Relaxed surfaces of CaSrNi (Cmcm)

Miller indices refer to the conventional cell with roughly a = 4.2 Å, b = 22.0 Å, c = 4.2 Å. A slab's termination, or an adsorbate's site, needn't be the most stable one. Unless it was free, the lattice is the bulk crystal's, which may come from another functional.

A (010) slab (2 Ca, 2 Ni and 2 Sr atoms), relaxed in r2SCAN+rVV10:
6
Lattice="4.0826 0 0 0 4.2241 0 0 0 23.2587" pbc="T T F"
Sr 3.062 0 7.729
Ca 1.021 2.112 10.24
Ni 3.062 0 11.095
Ni 1.021 0 12.164
Ca 3.062 2.112 13.019
Sr 1.021 0 15.529
